Relaxed crystal structures

Mg4ZrN4 (P-1), relaxed in r2SCANh:
{"group": "P-1", "cell": {"a": 5.586, "b": 5.63, "c": 8.368, "alpha": 70.52, "beta": 81.14, "gamma": 67.33}, "sites": [["Mg", "2i", 0.2172, 0.3339, 0.2824], ["Mg", "2i", 0.2402, 0.5536, 0.9291], ["Mg", "2i", 0.2446, 0.997, 0.0806], ["Mg", "2i", 0.2572, 0.7357, 0.5004], ["Zr", "2i", 0.2306, 0.1092, 0.7171], ["N", "2i", 0.0057, 0.0842, 0.3043], ["N", "2i", 0.0224, 0.317, 0.8823], ["N", "2i", 0.3465, 0.3386, 0.4947], ["N", "2i", 0.495, 0.8012, 0.8991]]}
